Relaxed structures from a DFT study of these cases:
- the reaction Ti(OCH3)3* + CH3OH(g) → Ti(OCH3)4* + H* (on O) at a top Ti atom (originally bonded to 5 O) on bare rutile TiO2(110)
- the reaction Ti(OCH3)4* + 4 H* (on O) → Ti vacancy holding 4 H + Ti(OCH3)4(g) at a top Ti atom (originally bonded to 5 O) on bare rutile TiO2(110)
- the reaction Ti* + 4 CH3OH(g) → Ti vacancy holding 4 H + Ti(OCH3)4(g) at a top Ti atom (originally bonded to 5 O) on bare rutile TiO2(110)
- the etch reaction TiO2(s) + 4 CH3OH(g) → Ti(OCH3)4(g) + 2 H2O(g) of bulk TiO2 (P42/mnm)
- a top Ti atom (originally bonded to 5 O) carrying 3 OCH3 (the surface has 3 H on its O atoms) on bare rutile TiO2(110)
- a top Ti atom (originally bonded to 5 O) carrying 4 OCH3 (the surface has 4 H on its O atoms) on bare rutile TiO2(110)

They can include metastable forms and reference structures, such as a clean host or a free molecule. Learned potentials proposed many of the starting structures, and made any amorphous part.

A slab (C4H28O82Ti36), relaxed in r2SCAN+rVV10 with the first 54 atoms held:
150
Lattice="10.9719 0 0 3.3121 10.4601 0 0 0 30" pbc="T T F"
H 0.693 0.504 6
H 3.074 2.247 6
H 5.455 3.991 6
H 7.835 5.734 6
H 10.216 7.477 6
H 12.597 9.221 6
H 6.201 1.511 6.433
O 2.484 1.582 6.391
O 4.865 3.325 6.391
H 8.581 3.255 6.433
H 10.962 4.998 6.433
O 7.245 5.068 6.391
H 2.371 6.741 6.433
O 9.626 6.812 6.391
H 4.751 8.485 6.433
O 12.007 8.555 6.391
H 7.132 10.228 6.433
O 3.415 10.299 6.391
O 6.676 0.872 7.001
O 9.057 2.615 7.001
O 11.438 4.358 7.001
O 2.846 6.102 7.001
O 5.227 7.845 7.001
O 7.608 9.588 7.001
Ti 0 0 8.27
Ti 5.486 0 8.27
O 9.032 0.152 8.27
O 4.321 1.591 8.27
Ti 2.381 1.743 8.27
Ti 7.867 1.743 8.27
O 11.413 1.895 8.27
O 6.701 3.335 8.27
Ti 4.761 3.487 8.27
Ti 10.247 3.487 8.27
O 2.821 3.639 8.27
O 9.082 5.078 8.27
Ti 1.656 5.23 8.27
Ti 7.142 5.23 8.27
O 5.202 5.382 8.27
O 11.463 6.821 8.27
Ti 4.037 6.973 8.27
Ti 9.523 6.973 8.27
O 7.583 7.125 8.27
O 2.871 8.565 8.27
Ti 6.417 8.717 8.27
Ti 11.903 8.717 8.27
O 9.963 8.869 8.27
O 5.252 10.308 8.27
O 6.676 0.872 9.538
O 9.057 2.615 9.538
O 11.438 4.358 9.538
O 2.846 6.102 9.538
O 5.227 7.845 9.538
O 7.608 9.588 9.538
O 2.393 1.725 10.282
O 4.779 3.463 10.279
O 7.158 5.214 10.281
O 9.563 6.972 10.287
O 11.939 8.714 10.298
O 3.334 10.437 10.298
Ti 5.922 4.309 11.412
Ti 8.375 6.101 11.41
O 11.002 2.46 11.548
O 7.115 2.76 11.546
O 2.423 4.197 11.526
O 4.8 5.918 11.514
Ti 2.897 6.057 11.537
O 7.187 7.674 11.517
Ti 10.829 7.877 11.498
O 9.573 9.418 11.533
Ti 13.186 9.626 11.536
O 8.635 0.716 11.553
Ti 1.207 0.93 11.586
Ti 6.716 0.85 11.611
O 4.759 1.001 11.555
Ti 3.52 2.502 11.577
Ti 11.47 4.359 11.64
O 9.516 4.53 11.55
O 11.893 6.247 11.566
Ti 5.241 7.881 11.6
O 3.298 7.975 11.557
Ti 7.647 9.562 11.586
O 5.693 9.719 11.566
Ti 9.055 2.631 11.681
O 2.402 1.718 12.785
O 4.777 3.482 12.824
O 7.157 5.229 12.817
O 9.491 6.992 12.803
O 3.324 10.458 12.843
O 11.919 8.701 12.85
O 6.713 0.864 13.532
O 9.042 2.673 13.531
O 11.48 4.325 13.544
O 2.893 6.036 13.524
O 5.259 7.771 13.507
O 7.67 9.555 13.537
H 2.41 0.527 14.132
Ti 4.797 3.388 14.629
Ti 7.189 5.191 14.589
Ti 9.534 6.991 14.578
Ti 4.082 6.845 14.675
O 5.325 10.266 14.668
Ti 0.084 0.128 14.799
O 11.407 6.793 14.769
Ti 11.925 8.755 14.766
O 9.075 0.15 14.86
Ti 7.835 1.684 14.884
Ti 10.378 3.525 14.889
O 9.069 5.116 14.948
Ti 6.59 8.749 14.869
O 9.994 8.808 14.945
Ti 5.493 0.072 15.013
O 4.519 1.675 14.993
O 11.281 1.881 14.978
O 6.72 3.37 14.953
O 5.263 5.372 15.005
O 7.591 7.073 14.984
O 2.896 8.571 14.97
H 2.436 2.918 15.142
O 2.932 3.751 15.111
Ti 12.625 5.332 15.056
O 6.794 0.822 16.078
O 11.453 4.396 16.09
O 2.815 6.33 16.078
O 5.136 7.962 16.115
O 7.616 9.581 16.074
O 9.035 2.649 16.169
O 12.074 8.415 16.745
H 9.431 2.076 16.835
O 3.618 10.209 16.753
H 5.439 7.429 16.868
H 2.274 0.192 17.216
Ti 3.05 8.34 17.168
H 10.875 6.814 17.265
H 1.108 1.514 17.458
H 10.151 8.442 17.48
C 1.265 0.437 17.557
C 11.065 7.851 17.568
H 11.942 10.349 18.12
O 4.099 7.252 18.233
H 1.143 0.13 18.597
H 11.401 7.848 18.606
O 13.449 9.063 18.771
H 2.915 5.718 18.948
C 12.621 10.179 18.964
H 9.92 0.619 19.106
C 3.635 6.467 19.302
H 4.482 5.942 19.751
H 12.023 10.037 19.87
H 3.157 7.098 20.059

A slab (C4H28O82Ti36), relaxed in r2SCAN+rVV10 with the first 54 atoms held:
150
Lattice="10.9719 0 0 3.3121 10.4601 0 0 0 30" pbc="T T F"
H 0.693 0.504 6
H 3.074 2.247 6
H 5.455 3.991 6
H 7.835 5.734 6
H 10.216 7.477 6
H 12.597 9.221 6
H 6.201 1.511 6.433
O 2.484 1.582 6.391
O 4.865 3.325 6.391
H 8.581 3.255 6.433
H 10.962 4.998 6.433
O 7.245 5.068 6.391
H 2.371 6.741 6.433
O 9.626 6.812 6.391
H 4.751 8.485 6.433
O 12.007 8.555 6.391
H 7.132 10.228 6.433
O 3.415 10.299 6.391
O 6.676 0.872 7.001
O 9.057 2.615 7.001
O 11.438 4.358 7.001
O 2.846 6.102 7.001
O 5.227 7.845 7.001
O 7.608 9.588 7.001
Ti 0 0 8.27
Ti 5.486 0 8.27
O 9.032 0.152 8.27
O 4.321 1.591 8.27
Ti 2.381 1.743 8.27
Ti 7.867 1.743 8.27
O 11.413 1.895 8.27
O 6.701 3.335 8.27
Ti 4.761 3.487 8.27
Ti 10.247 3.487 8.27
O 2.821 3.639 8.27
O 9.082 5.078 8.27
Ti 1.656 5.23 8.27
Ti 7.142 5.23 8.27
O 5.202 5.382 8.27
O 11.463 6.821 8.27
Ti 4.037 6.973 8.27
Ti 9.523 6.973 8.27
O 7.583 7.125 8.27
O 2.871 8.565 8.27
Ti 6.417 8.717 8.27
Ti 11.903 8.717 8.27
O 9.963 8.869 8.27
O 5.252 10.308 8.27
O 6.676 0.872 9.538
O 9.057 2.615 9.538
O 11.438 4.358 9.538
O 2.846 6.102 9.538
O 5.227 7.845 9.538
O 7.608 9.588 9.538
O 2.386 1.728 10.284
O 4.778 3.468 10.282
O 7.159 5.216 10.284
O 9.561 6.97 10.289
O 11.938 8.718 10.299
O 3.335 10.442 10.3
Ti 5.919 4.318 11.413
Ti 8.379 6.105 11.414
O 4.753 1.002 11.547
O 7.121 2.765 11.549
O 2.424 4.2 11.543
O 4.8 5.919 11.52
Ti 2.883 6.057 11.526
O 7.188 7.678 11.523
Ti 10.829 7.884 11.501
O 9.564 9.413 11.536
Ti 7.642 9.568 11.535
Ti 13.188 9.626 11.539
O 8.64 0.723 11.553
Ti 1.204 0.928 11.595
Ti 3.516 2.505 11.57
O 10.996 2.461 11.56
Ti 9.053 2.629 11.597
O 9.509 4.526 11.556
O 11.893 6.25 11.57
Ti 5.239 7.878 11.615
O 3.299 7.978 11.555
O 5.694 9.721 11.565
Ti 6.713 0.852 11.68
Ti 11.464 4.36 11.723
O 2.41 1.713 12.789
O 4.786 3.469 12.829
O 7.154 5.232 12.824
O 9.492 6.992 12.807
O 3.322 10.458 12.846
O 11.917 8.705 12.851
O 6.694 0.848 13.535
O 9.04 2.669 13.527
O 2.885 6.05 13.521
O 5.258 7.782 13.512
O 7.664 9.585 13.543
O 11.469 4.344 13.57
H 2.395 0.525 14.115
Ti 4.801 3.41 14.629
Ti 7.177 5.219 14.594
Ti 9.542 6.997 14.583
Ti 4.052 6.862 14.674
O 5.319 10.27 14.668
Ti 0.085 0.15 14.81
O 11.399 6.807 14.779
Ti 11.919 8.783 14.77
Ti 5.458 0.055 14.896
O 9.057 0.158 14.851
Ti 8.023 1.837 14.891
Ti 6.573 8.754 14.889
O 9.992 8.843 14.945
O 11.321 1.892 14.955
O 6.711 3.388 14.982
Ti 10.34 3.505 15.015
O 9.062 5.152 14.963
O 5.249 5.377 14.998
O 7.579 7.095 14.979
O 2.892 8.577 14.974
O 4.571 1.685 15.06
H 2.419 2.918 15.096
O 2.924 3.748 15.09
Ti 12.61 5.331 15.06
O 9.048 2.655 16.083
O 11.463 4.42 16.133
O 2.814 6.329 16.075
O 5.137 7.967 16.121
O 7.626 9.605 16.053
O 6.809 0.809 16.185
O 12.072 8.426 16.747
O 3.619 10.212 16.749
H 6.414 1.375 16.856
H 5.426 7.431 16.878
H 2.225 0.377 17.188
Ti 3.046 8.354 17.175
H 10.861 6.838 17.276
H 0.926 1.552 17.535
H 10.147 8.474 17.469
C 1.207 0.497 17.568
C 11.057 7.877 17.57
H 12.001 10.407 18.093
O 4.096 7.255 18.234
H 1.15 0.122 18.592
H 11.387 7.882 18.61
O 13.451 9.072 18.775
H 2.907 5.728 18.956
C 12.623 10.193 18.969
H 9.922 0.617 19.174
C 3.63 6.476 19.305
H 4.476 5.951 19.757
H 11.975 10.017 19.834
H 3.154 7.11 20.061

A slab (C4H28O82Ti36), relaxed in r2SCAN+rVV10 with the first 54 atoms held:
150
Lattice="10.9719 0 0 3.3121 10.4601 0 0 0 30" pbc="T T F"
H 0.693 0.504 6
H 3.074 2.247 6
H 5.455 3.991 6
H 7.835 5.734 6
H 10.216 7.477 6
H 12.597 9.221 6
H 6.201 1.511 6.433
O 2.484 1.582 6.391
O 4.865 3.325 6.391
H 8.581 3.255 6.433
H 10.962 4.998 6.433
O 7.245 5.068 6.391
H 2.371 6.741 6.433
O 9.626 6.812 6.391
H 4.751 8.485 6.433
O 12.007 8.555 6.391
H 7.132 10.228 6.433
O 3.415 10.299 6.391
O 6.676 0.872 7.001
O 9.057 2.615 7.001
O 11.438 4.358 7.001
O 2.846 6.102 7.001
O 5.227 7.845 7.001
O 7.608 9.588 7.001
Ti 0 0 8.27
Ti 5.486 0 8.27
O 9.032 0.152 8.27
O 4.321 1.591 8.27
Ti 2.381 1.743 8.27
Ti 7.867 1.743 8.27
O 11.413 1.895 8.27
O 6.701 3.335 8.27
Ti 4.761 3.487 8.27
Ti 10.247 3.487 8.27
O 2.821 3.639 8.27
O 9.082 5.078 8.27
Ti 1.656 5.23 8.27
Ti 7.142 5.23 8.27
O 5.202 5.382 8.27
O 11.463 6.821 8.27
Ti 4.037 6.973 8.27
Ti 9.523 6.973 8.27
O 7.583 7.125 8.27
O 2.871 8.565 8.27
Ti 6.417 8.717 8.27
Ti 11.903 8.717 8.27
O 9.963 8.869 8.27
O 5.252 10.308 8.27
O 6.676 0.872 9.538
O 9.057 2.615 9.538
O 11.438 4.358 9.538
O 2.846 6.102 9.538
O 5.227 7.845 9.538
O 7.608 9.588 9.538
O 2.373 1.725 10.286
O 4.772 3.471 10.274
O 7.155 5.221 10.278
O 9.554 6.98 10.281
O 11.94 8.722 10.292
O 3.321 10.45 10.309
Ti 5.908 4.324 11.407
Ti 8.363 6.122 11.409
O 4.754 1.014 11.531
O 7.116 2.771 11.534
O 2.415 4.202 11.532
O 9.52 4.534 11.535
O 4.798 5.923 11.521
O 7.185 7.677 11.534
Ti 10.816 7.904 11.484
O 9.566 9.423 11.539
O 5.682 9.721 11.548
O 8.631 0.726 11.565
Ti 1.194 0.923 11.637
Ti 6.71 0.873 11.59
Ti 3.498 2.508 11.556
O 11.002 2.471 11.574
Ti 11.462 4.377 11.606
Ti 2.884 6.072 11.568
O 11.893 6.251 11.556
Ti 5.235 7.893 11.562
O 3.293 7.976 11.551
Ti 7.639 9.588 11.62
Ti 13.187 9.644 11.554
Ti 9.055 2.645 11.669
O 2.405 1.722 12.795
O 4.768 3.486 12.814
O 7.166 5.222 12.809
O 9.527 6.957 12.796
O 11.895 8.705 12.842
O 3.332 10.432 12.87
O 6.673 0.904 13.509
O 9.044 2.71 13.528
O 2.878 6.054 13.544
O 5.236 7.802 13.491
O 7.626 9.613 13.523
O 11.49 4.366 13.569
H 2.37 0.56 14.232
Ti 4.783 3.418 14.611
Ti 7.198 5.201 14.579
Ti 9.533 6.983 14.572
Ti 4.13 6.878 14.662
Ti 11.833 8.862 14.747
O 9.054 0.203 14.764
O 5.294 10.287 14.756
Ti 0.055 0.072 14.908
Ti 7.798 1.714 14.863
O 6.7 3.384 14.949
Ti 10.363 3.491 14.873
O 11.404 6.837 14.911
O 7.616 7.082 14.921
Ti 6.568 8.744 14.918
O 9.924 8.824 14.856
Ti 5.439 0.116 14.97
O 4.477 1.705 15.005
O 11.231 1.846 15.032
O 9.066 5.107 14.958
Ti 12.56 5.333 15.024
O 5.255 5.373 14.95
O 2.766 8.52 15.003
O 2.947 3.809 15.171
H 2.477 2.974 15.317
O 6.771 0.833 16.041
O 5.241 7.889 16.007
O 11.461 4.379 16.079
O 7.615 9.598 16.074
O 9.003 2.662 16.165
O 2.856 6.351 16.157
H 9.391 2.062 16.812
O 11.868 8.801 16.779
O 3.349 10.09 16.823
H 5.071 7.981 17.018
Ti 2.682 8.006 17.115
H 10.276 7.643 17.429
H 10.008 9.408 17.41
H 0.718 1.446 17.535
H 1.881 0.108 17.646
C 10.733 8.624 17.615
C 0.825 0.377 17.744
O 4.267 8.064 18.214
H 1.948 5.083 18.254
O 12.865 7.124 18.475
H 11.317 5.764 18.566
H 11.042 8.66 18.659
H 0.502 0.163 18.764
C 12.38 5.855 18.812
H 4.616 6.111 18.838
C 4.596 7.136 19.226
H 5.584 7.382 19.626
H 12.513 5.688 19.885
H 3.862 7.186 20.033

A slab (C4H28O82Ti36), relaxed in r2SCAN+rVV10 with the first 54 atoms held:
150
Lattice="10.9719 0 0 3.3121 10.4601 0 0 0 30" pbc="T T F"
H 0.693 0.504 6
H 3.074 2.247 6
H 5.455 3.991 6
H 7.835 5.734 6
H 10.216 7.477 6
H 12.597 9.221 6
H 6.201 1.511 6.433
O 2.484 1.582 6.391
O 4.865 3.325 6.391
H 8.581 3.255 6.433
H 10.962 4.998 6.433
O 7.245 5.068 6.391
H 2.371 6.741 6.433
O 9.626 6.812 6.391
H 4.751 8.485 6.433
O 12.007 8.555 6.391
H 7.132 10.228 6.433
O 3.415 10.299 6.391
O 6.676 0.872 7.001
O 9.057 2.615 7.001
O 11.438 4.358 7.001
O 2.846 6.102 7.001
O 5.227 7.845 7.001
O 7.608 9.588 7.001
Ti 0 0 8.27
Ti 5.486 0 8.27
O 9.032 0.152 8.27
O 4.321 1.591 8.27
Ti 2.381 1.743 8.27
Ti 7.867 1.743 8.27
O 11.413 1.895 8.27
O 6.701 3.335 8.27
Ti 4.761 3.487 8.27
Ti 10.247 3.487 8.27
O 2.821 3.639 8.27
O 9.082 5.078 8.27
Ti 1.656 5.23 8.27
Ti 7.142 5.23 8.27
O 5.202 5.382 8.27
O 11.463 6.821 8.27
Ti 4.037 6.973 8.27
Ti 9.523 6.973 8.27
O 7.583 7.125 8.27
O 2.871 8.565 8.27
Ti 6.417 8.717 8.27
Ti 11.903 8.717 8.27
O 9.963 8.869 8.27
O 5.252 10.308 8.27
O 6.676 0.872 9.538
O 9.057 2.615 9.538
O 11.438 4.358 9.538
O 2.846 6.102 9.538
O 5.227 7.845 9.538
O 7.608 9.588 9.538
O 2.396 1.706 10.282
O 4.787 3.472 10.273
O 7.165 5.215 10.279
O 9.565 6.965 10.287
O 11.938 8.707 10.295
O 3.34 10.439 10.294
Ti 5.952 4.282 11.422
Ti 8.397 6.079 11.417
O 8.635 0.714 11.525
O 10.998 2.453 11.543
O 7.128 2.761 11.535
O 2.426 4.202 11.516
O 4.799 5.919 11.506
Ti 2.899 6.063 11.538
O 7.189 7.675 11.513
Ti 10.843 7.859 11.509
O 9.574 9.421 11.527
Ti 13.214 9.613 11.507
Ti 6.712 0.844 11.598
O 4.763 0.999 11.555
Ti 3.521 2.512 11.553
Ti 9.104 2.591 11.568
O 9.512 4.511 11.559
O 11.888 6.24 11.572
Ti 5.268 7.828 11.602
O 3.303 7.973 11.557
Ti 7.66 9.558 11.588
O 5.693 9.712 11.588
Ti 1.276 0.873 11.656
Ti 11.485 4.334 11.67
O 2.4 1.767 12.773
O 4.794 3.475 12.82
O 7.155 5.234 12.813
O 9.487 6.999 12.804
O 14.273 10.455 12.846
O 11.913 8.699 12.853
O 6.727 0.863 13.522
O 9.046 2.619 13.525
O 2.893 6.031 13.52
O 5.264 7.731 13.512
O 7.685 9.548 13.541
O 11.489 4.308 13.551
Ti 4.819 3.379 14.628
Ti 7.205 5.21 14.594
Ti 9.507 7.003 14.59
Ti 7.911 1.735 14.705
Ti 4.074 6.807 14.704
O 5.249 10.141 14.719
Ti 0.191 0.083 14.801
O 11.396 6.783 14.781
Ti 6.449 8.805 14.848
Ti 11.946 8.759 14.755
O 9.026 0.137 14.906
O 6.751 3.352 14.934
Ti 10.4 3.489 14.936
O 9.08 5.1 14.927
O 4.603 1.662 15.017
O 11.285 1.875 15.008
H 2.452 2.884 15.041
O 5.263 5.342 15.021
Ti 12.611 5.32 15.037
O 7.591 7.058 14.99
O 2.89 8.554 14.98
O 9.99 8.821 14.971
Ti 8.722 10.453 14.975
O 2.939 3.725 15.071
O 11.467 4.385 16.106
O 2.805 6.303 16.075
O 7.581 9.585 16.065
O 6.788 0.797 16.177
O 9.023 2.627 16.158
O 5.119 7.899 16.155
H 7.33 0.153 16.648
H 9.448 1.982 16.734
O 12.05 8.411 16.775
O 3.576 10.18 16.809
H 5.448 7.324 16.862
Ti 3.028 8.324 17.203
H 2.242 0.066 17.323
H 11.103 6.632 17.275
H 1.157 1.47 17.434
H 10.113 8.115 17.418
C 1.239 0.394 17.608
C 11.112 7.689 17.56
O 4.037 7.196 18.261
H 9.66 0.548 18.508
H 11.386 7.762 18.614
H 1.058 0.166 18.66
H 11.571 9.949 18.738
O 13.424 9.018 18.829
H 2.779 5.673 18.869
C 12.607 10.127 19.053
C 3.518 6.376 19.276
H 4.335 5.796 19.715
H 3.047 6.984 20.056
H 12.601 10.364 20.121

A slab (C4H28O82Ti36), relaxed in r2SCAN+rVV10 with the first 54 atoms held:
150
Lattice="10.9719 0 0 3.3121 10.4601 0 0 0 30" pbc="T T F"
H 0.693 0.504 6
H 3.074 2.247 6
H 5.455 3.991 6
H 7.835 5.734 6
H 10.216 7.477 6
H 12.597 9.221 6
H 6.201 1.511 6.433
O 2.484 1.582 6.391
O 4.865 3.325 6.391
H 8.581 3.255 6.433
H 10.962 4.998 6.433
O 7.245 5.068 6.391
H 2.371 6.741 6.433
O 9.626 6.812 6.391
H 4.751 8.485 6.433
O 12.007 8.555 6.391
H 7.132 10.228 6.433
O 3.415 10.299 6.391
O 6.676 0.872 7.001
O 9.057 2.615 7.001
O 11.438 4.358 7.001
O 2.846 6.102 7.001
O 5.227 7.845 7.001
O 7.608 9.588 7.001
Ti 0 0 8.27
Ti 5.486 0 8.27
O 9.032 0.152 8.27
O 4.321 1.591 8.27
Ti 2.381 1.743 8.27
Ti 7.867 1.743 8.27
O 11.413 1.895 8.27
O 6.701 3.335 8.27
Ti 4.761 3.487 8.27
Ti 10.247 3.487 8.27
O 2.821 3.639 8.27
O 9.082 5.078 8.27
Ti 1.656 5.23 8.27
Ti 7.142 5.23 8.27
O 5.202 5.382 8.27
O 11.463 6.821 8.27
Ti 4.037 6.973 8.27
Ti 9.523 6.973 8.27
O 7.583 7.125 8.27
O 2.871 8.565 8.27
Ti 6.417 8.717 8.27
Ti 11.903 8.717 8.27
O 9.963 8.869 8.27
O 5.252 10.308 8.27
O 6.676 0.872 9.538
O 9.057 2.615 9.538
O 11.438 4.358 9.538
O 2.846 6.102 9.538
O 5.227 7.845 9.538
O 7.608 9.588 9.538
O 2.378 1.727 10.277
O 4.775 3.491 10.28
O 7.153 5.221 10.292
O 9.537 6.972 10.291
O 11.936 8.729 10.289
O 3.319 10.458 10.299
Ti 5.911 4.342 11.437
Ti 10.758 7.917 11.445
Ti 6.654 0.923 11.52
O 4.751 1.02 11.52
Ti 3.46 2.591 11.542
O 7.115 2.769 11.53
O 2.402 4.208 11.541
O 9.499 4.509 11.535
Ti 8.321 6.114 11.458
O 11.875 6.254 11.534
Ti 13.177 9.645 11.516
O 8.616 0.716 11.561
Ti 1.265 0.867 11.615
O 10.993 2.465 11.556
Ti 9.112 2.599 11.574
Ti 11.434 4.402 11.561
O 4.799 5.932 11.562
O 7.208 7.686 11.563
O 3.304 7.997 11.561
O 9.57 9.434 11.558
O 5.693 9.732 11.563
Ti 2.849 6.127 11.68
Ti 5.244 7.836 11.664
Ti 7.626 9.61 11.687
O 2.385 1.759 12.779
O 4.774 3.447 12.806
O 9.564 6.933 12.796
O 11.909 8.689 12.831
O 3.335 10.447 12.846
O 7.16 5.225 12.851
O 6.611 0.932 13.526
O 9.018 2.659 13.53
O 11.443 4.384 13.537
O 2.836 6.105 13.535
O 5.274 7.846 13.523
O 7.646 9.648 13.574
H 1.27 2.109 14.243
Ti 7.734 1.859 14.606
Ti 4.678 3.509 14.599
Ti 9.552 6.951 14.565
O 11.397 1.942 14.714
Ti 7.119 5.303 14.678
Ti 11.985 8.622 14.684
Ti 0.162 0.002 14.796
Ti 10.37 3.627 14.84
O 5.196 5.342 14.835
O 7.665 7.125 14.845
O 2.9 8.586 14.836
O 9.975 8.802 14.837
O 9.032 0.156 14.874
O 11.446 6.831 14.936
O 6.699 3.383 15.017
O 2.961 3.735 14.994
O 9.06 5.088 14.951
Ti 1.784 5.189 15.021
Ti 4.061 6.991 14.977
Ti 6.406 8.771 14.961
O 5.215 10.212 15.004
Ti 8.855 10.342 15.035
O 4.515 1.636 15.198
H 3.575 1.424 15.31
O 6.957 0.773 16.118
O 11.446 4.343 16.073
O 2.87 6.18 16.101
O 5.331 7.734 16.09
O 7.671 9.554 16.107
O 9.08 2.449 16.224
O 10.704 0.256 16.753
Ti 8.713 0.351 16.841
H 6.304 6.521 16.813
O 11.837 8.924 16.767
O 6.869 5.708 16.912
H 8.763 4.31 17.105
H 6.292 5.054 17.319
H 0.809 1.917 17.353
C 8.726 3.255 17.361
H 10.112 8.034 17.472
H 1.609 0.342 17.585
C 0.656 0.872 17.64
H 11.607 7.05 17.569
H 7.717 2.999 17.697
C 11.189 8.052 17.678
H 9.438 3.063 18.168
O 8.531 0.596 18.597
H 0.267 0.821 18.661
H 11.343 8.413 18.697
C 8.403 0.863 19.956
H 8.781 1.866 20.183
H 7.351 0.811 20.252
H 8.972 0.136 20.543

A slab (C4H28O82Ti36), relaxed in r2SCAN+rVV10 with the first 54 atoms held:
150
Lattice="10.9719 0 0 3.3121 10.4601 0 0 0 30" pbc="T T F"
H 0.693 0.504 6
H 3.074 2.247 6
H 5.455 3.991 6
H 7.835 5.734 6
H 10.216 7.477 6
H 12.597 9.221 6
H 6.201 1.511 6.433
O 2.484 1.582 6.391
O 4.865 3.325 6.391
H 8.581 3.255 6.433
H 10.962 4.998 6.433
O 7.245 5.068 6.391
H 2.371 6.741 6.433
O 9.626 6.812 6.391
H 4.751 8.485 6.433
O 12.007 8.555 6.391
H 7.132 10.228 6.433
O 3.415 10.299 6.391
O 6.676 0.872 7.001
O 9.057 2.615 7.001
O 11.438 4.358 7.001
O 2.846 6.102 7.001
O 5.227 7.845 7.001
O 7.608 9.588 7.001
Ti 0 0 8.27
Ti 5.486 0 8.27
O 9.032 0.152 8.27
O 4.321 1.591 8.27
Ti 2.381 1.743 8.27
Ti 7.867 1.743 8.27
O 11.413 1.895 8.27
O 6.701 3.335 8.27
Ti 4.761 3.487 8.27
Ti 10.247 3.487 8.27
O 2.821 3.639 8.27
O 9.082 5.078 8.27
Ti 1.656 5.23 8.27
Ti 7.142 5.23 8.27
O 5.202 5.382 8.27
O 11.463 6.821 8.27
Ti 4.037 6.973 8.27
Ti 9.523 6.973 8.27
O 7.583 7.125 8.27
O 2.871 8.565 8.27
Ti 6.417 8.717 8.27
Ti 11.903 8.717 8.27
O 9.963 8.869 8.27
O 5.252 10.308 8.27
O 6.676 0.872 9.538
O 9.057 2.615 9.538
O 11.438 4.358 9.538
O 2.846 6.102 9.538
O 5.227 7.845 9.538
O 7.608 9.588 9.538
O 2.423 1.742 10.281
O 4.788 3.464 10.295
O 7.15 5.204 10.278
O 9.56 6.966 10.278
O 11.933 8.706 10.301
O 3.331 10.441 10.282
Ti 8.376 6.112 11.359
O 8.654 0.719 11.532
Ti 1.303 0.89 11.505
O 11.005 2.454 11.524
O 2.414 4.201 11.527
Ti 5.928 4.273 11.461
Ti 11.433 4.361 11.54
O 9.514 4.507 11.542
O 4.799 5.93 11.519
Ti 2.902 6.089 11.526
O 7.189 7.67 11.523
O 3.307 7.983 11.544
Ti 13.146 9.58 11.477
O 5.68 9.716 11.549
O 4.766 1.013 11.603
Ti 9.096 2.57 11.575
O 7.135 2.76 11.572
O 11.878 6.237 11.567
Ti 5.273 7.835 11.604
Ti 10.838 7.909 11.612
O 9.562 9.418 11.556
Ti 6.693 0.86 11.688
Ti 3.533 2.586 11.653
Ti 7.651 9.58 11.666
O 0.027 0 12.805
O 2.388 1.726 12.787
O 7.181 5.223 12.805
O 9.51 6.968 12.808
O 4.759 3.522 12.862
O 11.92 8.717 12.853
O 6.777 0.829 13.55
O 9.07 2.603 13.546
O 11.448 4.295 13.531
O 2.869 6.094 13.488
O 5.272 7.793 13.516
O 7.611 9.54 13.55
H 3.564 1.367 14.255
Ti 12.593 5.302 14.549
Ti 7.165 5.214 14.563
Ti 9.51 6.986 14.583
Ti 3.423 10.387 14.591
H 1.313 2.087 14.735
O 4.382 1.569 14.752
Ti 4.735 3.504 14.797
O 5.262 5.374 14.84
O 2.904 8.527 14.83
Ti 10.099 3.395 14.872
O 9.113 5.085 14.922
O 11.431 6.765 14.877
Ti 4.199 7.022 14.871
O 9.986 8.793 14.933
Ti 7.819 1.697 15.005
O 11.367 1.866 14.967
O 6.692 3.364 14.956
O 2.847 3.801 15.028
O 7.638 7.043 14.972
Ti 11.961 8.741 15.048
Ti 6.426 8.782 15
O 5.144 10.143 14.971
Ti 8.822 10.39 15.01
O 9.107 0.092 15.053
O 6.651 0.866 16.103
O 9.055 2.617 16.084
O 2.806 6.055 16.149
O 5.252 7.754 16.082
O 7.621 9.589 16.107
O 11.609 4.379 16.263
H 2.343 6.75 16.654
O 4.563 3.603 16.803
O 12.062 8.398 16.881
Ti 2.617 3.892 16.996
H 9.863 5.152 17.099
C 10.923 5.065 17.333
H 12.261 9.151 17.449
H 2.308 0.251 17.541
O 2.133 2.282 17.493
H 11.337 6.066 17.476
H 0.644 0.896 17.598
H 6.4 3.166 17.616
H 5.962 4.901 17.591
C 5.586 3.881 17.745
C 1.675 1.046 17.942
H 11.029 4.485 18.251
H 3.898 6.458 18.55
O 2.693 4.774 18.572
H 5.18 3.802 18.754
H 1.692 1.019 19.036
C 3.066 6.014 19.107
H 2.218 6.709 19.073
H 3.362 5.886 20.152
